Relaxed structures from a DFT study of the aqueous cleavage of the Si-O bond of Si(OH)-O at a bridgehead of the cage Si(OSiH2O)3SiH (a cluster model of SiO2) by OH⁻; 3 further explicit waters

They can include metastable forms and fragments. Learned potentials proposed many of the starting structures.

The reactants' complex (15 H, 11 O and 5 Si atoms, charge -1, singlet), relaxed in B3LYP-D4 in a continuum of water:
31
pbc="F F F"
O -0.954 -1.297 1.46
Si -0.155 -0.066 0.912
O 0.287 1.027 2.072
Si 1.509 2.015 2.525
O 1.994 2.913 1.23
Si 1.892 2.968 -0.4
O 2.501 1.587 -1.022
Si 2.184 -0.03 -1.124
O 1.251 -0.477 0.142
O 0.32 3.097 -0.828
Si -1.165 2.419 -0.619
O -0.992 0.836 -0.213
O -0.009 -3.689 0.817
O -3.204 -2.102 0.342
O -0.076 -3.186 -1.948
O -2.086 -1.193 -2.011
H -0.332 -2.783 1.104
H 2.662 1.221 2.995
H 1.009 2.932 3.565
H 2.642 4.115 -0.905
H 1.48 -0.28 -2.397
H 3.464 -0.757 -1.046
H -1.863 3.146 0.46
H -1.894 2.483 -1.897
H 0.894 -3.755 1.161
H -2.382 -1.767 0.815
H -3.931 -1.554 0.673
H -0.016 -3.392 -0.988
H -0.753 -2.475 -2
H -1.666 -0.405 -1.622
H -2.611 -1.551 -1.254

The products' complex (15 H, 11 O and 5 Si atoms, charge -1, singlet), relaxed in B3LYP-D4 in a continuum of water:
31
pbc="F F F"
O -0.332 0.241 -1.619
Si 1.224 0.149 -1.175
O 1.885 1.633 -0.998
Si 1.775 3.096 -0.275
O 1.351 2.914 1.299
Si 0.333 2.205 2.362
O 0.766 0.642 2.552
Si 1.14 -0.798 1.863
O 1.344 -0.637 0.254
O -1.187 2.306 1.811
Si -2.466 1.431 1.185
O -1.996 0.245 0.229
O 2.119 -0.608 -2.301
O -2.307 -2.357 0.297
O -1.298 -2.326 -2.291
O 1.264 -3.13 -2.741
H -1.048 0.293 -0.844
H 3.102 3.735 -0.318
H 0.748 3.906 -0.962
H 0.46 2.89 3.65
H 2.41 -1.268 2.452
H 0.045 -1.751 2.13
H -3.29 2.461 0.493
H -3.231 0.923 2.359
H 1.874 -1.553 -2.497
H -2.203 -1.356 0.35
H -1.682 -2.708 0.949
H -1.659 -2.488 -1.386
H -1.017 -1.386 -2.237
H 0.303 -2.976 -2.546
H 1.573 -3.73 -2.046

An intermediate (15 H, 11 O and 5 Si atoms, charge -1, singlet), relaxed in B3LYP-D4 in a continuum of water:
31
pbc="F F F"
O -1.552 -1.393 -1.163
Si -0.82 -0.552 0.109
O 0.788 -0.003 0.046
Si 1.898 0.468 1.144
O 1.363 1.835 1.9
Si 0.145 2.918 1.746
O -0.11 3.22 0.162
Si -0.75 2.377 -1.122
O -1.377 0.977 -0.624
O -1.213 2.299 2.408
Si -2.336 1.105 2.211
O -1.664 -0.212 1.526
O -0.236 -2.074 0.765
O 1.788 -0.465 -2.642
O 1.785 -3.416 -0.339
O 0.301 -2.883 -2.657
H -2.012 -0.792 -1.769
H 3.146 0.777 0.42
H 2.119 -0.552 2.189
H 0.507 4.152 2.442
H 0.341 2.215 -2.109
H -1.827 3.217 -1.693
H -3.458 1.644 1.415
H -2.798 0.721 3.56
H -0.942 -2.71 0.947
H 1.514 -0.207 -1.742
H 1.315 -1.315 -2.782
H 2.56 -2.834 -0.358
H 1.072 -2.883 0.115
H -0.425 -2.424 -2.177
H 0.876 -3.21 -1.929
